Relaxed surfaces of Ca4PtO6 (R-3c)

Miller indices refer to the conventional cell with roughly a = 9.3 Å, c = 11.3 Å. A slab's termination, or an adsorbate's site, needn't be the most stable one. Unless it was free, the lattice is the bulk crystal's, which may come from another functional.

A (11-20) slab (24 Ca, 36 O and 6 Pt atoms), relaxed in r2SCAN:
66
Lattice="6.5495 0 0 -0.1555 9.206 0 0 0 27.7245" pbc="T T F"
O 0.387 5.73 7.595
O 2.654 8.079 7.595
Ca 0.936 0.645 7.759
Ca 2.261 3.958 7.759
Ca 4.796 6.904 8.125
O 2.854 1.774 8.246
O 0.343 2.829 8.246
O 4.386 4.611 8.595
O 5.205 9.198 8.595
Ca 4.873 2.301 9.063
Pt 6.383 4.606 9.171
Ca 1.521 6.904 9.151
Pt 3.208 9.203 9.171
O 1.752 4.671 9.855
O 1.289 9.138 9.855
O 6.038 6.312 10.204
O 3.553 7.497 10.204
Ca 1.599 2.301 10.54
O 3.842 1.109 10.823
O 5.905 3.494 10.823
Ca 3.927 5.191 10.918
Ca 5.664 8.618 10.918
Ca 0.638 5.232 12.149
Ca 2.404 8.577 12.149
O 0.462 1.132 12.241
O 2.735 3.471 12.241
Ca 4.873 2.301 12.543
O 2.82 6.286 12.778
O 0.222 7.523 12.778
O 5.145 4.682 13.288
O 4.446 9.127 13.288
Ca 4.796 6.904 13.833
Pt 0 0 13.862
Ca 1.599 2.301 13.891
Pt 3.197 4.603 13.862
O 1.948 0.079 14.437
O 1.249 4.524 14.437
O 6.172 1.683 14.946
O 3.574 2.92 14.946
Ca 1.521 6.904 15.182
O 3.659 5.735 15.484
O 5.932 8.074 15.484
Ca 3.99 0.629 15.576
Ca 5.756 3.974 15.576
Ca 0.73 0.588 16.807
Ca 2.467 4.015 16.807
O 0.489 5.712 16.901
O 2.552 8.097 16.901
Ca 4.796 6.904 17.185
O 2.841 1.709 17.521
O 0.356 2.894 17.521
O 5.105 0.068 17.87
O 4.642 4.535 17.87
Pt 3.186 0.003 18.553
Ca 4.873 2.301 18.573
Pt 0.011 4.6 18.553
Ca 1.521 6.904 18.661
O 1.189 0.008 19.13
O 2.008 4.595 19.13
O 6.051 6.377 19.479
O 3.54 7.432 19.479
Ca 1.599 2.301 19.6
Ca 4.133 5.248 19.966
Ca 5.458 8.561 19.966
O 3.74 1.127 20.129
O 6.007 3.476 20.129

A (12-32) slab (32 Ca, 48 O and 8 Pt atoms), relaxed in r2SCAN:
88
Lattice="9.2073 0 0 -0.1106 11.3883 0 0 0 25.7352" pbc="T T F"
Ca 6.796 3.116 7.314
O 8.868 2.331 7.693
O 7.762 5.106 7.737
O 4.983 2.101 7.946
O 1.494 4.619 8.014
Ca 0.232 6.596 8.051
Ca 1.912 1.966 8.171
O 0.787 11.263 8.471
Ca 5.341 0.047 8.552
O 7.286 10.52 8.577
Pt 8.944 9.547 8.826
Pt 9.003 3.934 8.881
O 1.503 8.339 9.041
O 7.892 7.87 9.319
Ca 3.716 7.629 9.483
O 4.455 5.263 9.636
Ca 8.426 1.072 9.69
Ca 6.792 5.795 9.706
O 7.302 3.251 9.753
O 4.331 9.776 9.978
Ca 2.115 10.413 10.001
O 3.352 1.07 10.122
O 0.986 2.809 10.112
Ca 2.212 4.767 10.128
Ca 5.099 2.828 10.183
O -0.043 5.486 10.221
O 6.182 0.646 10.573
O -0.068 9.805 10.74
Ca 6.651 9.323 10.769
O 5.476 7.383 11.126
O 2.711 6.771 11.31
Ca 0.447 7.49 11.255
Pt 4.355 11.32 11.404
Pt 4.435 5.72 11.621
Ca 8.42 3.871 11.933
O 6.161 4.706 11.914
Ca 2.166 1.969 12.041
O 9.03 1.175 12.147
O 3.353 4.063 12.079
O 2.663 10.617 12.266
Ca 6.785 0.816 12.731
O 4.512 1.454 12.714
Ca 3.73 8.489 12.737
O 5.449 10.22 12.736
O 8.967 6.031 13.021
Ca 6.694 6.67 13.004
O 7.919 8.653 13
Ca 0.431 10.384 12.998
O 1.498 8.256 13.469
O 4.449 6.311 13.588
O 0.919 3.422 13.657
Ca 2.106 5.517 13.694
O 7.318 2.779 13.821
Ca 5.06 3.615 13.802
Pt 9.044 1.766 14.114
Pt 9.014 7.554 14.331
O 1.561 0.714 14.425
Ca 3.714 11.384 14.481
O 8.003 0.103 14.609
O 4.23 9.069 14.995
Ca 6.718 9.551 14.966
O 7.297 6.839 15.162
O 4.315 1.999 15.515
Ca 2.06 2.719 15.607
O 3.285 4.677 15.623
Ca 8.381 4.657 15.552
O 0.92 6.415 15.613
Ca 2.047 8.461 15.735
O 9.038 9.097 15.757
Ca 6.687 1.69 16.029
O 6.177 4.235 15.982
Ca 5.054 6.414 16.045
O 9.024 2.223 16.099
Ca 0.445 11.244 16.252
O 5.477 11.003 16.416
O 2.658 10.535 16.694
Pt 4.476 3.551 16.855
Pt 4.425 9.326 16.909
Ca 8.138 7.439 17.183
O 6.083 8.354 17.158
O 3.375 7.611 17.265
Ca 2.36 5.52 17.564
Ca 4.04 0.889 17.684
O 2.778 2.866 17.722
O 8.496 5.385 17.789
O 5.717 2.379 17.998
O 4.612 5.154 18.042
Ca 6.683 4.369 18.421
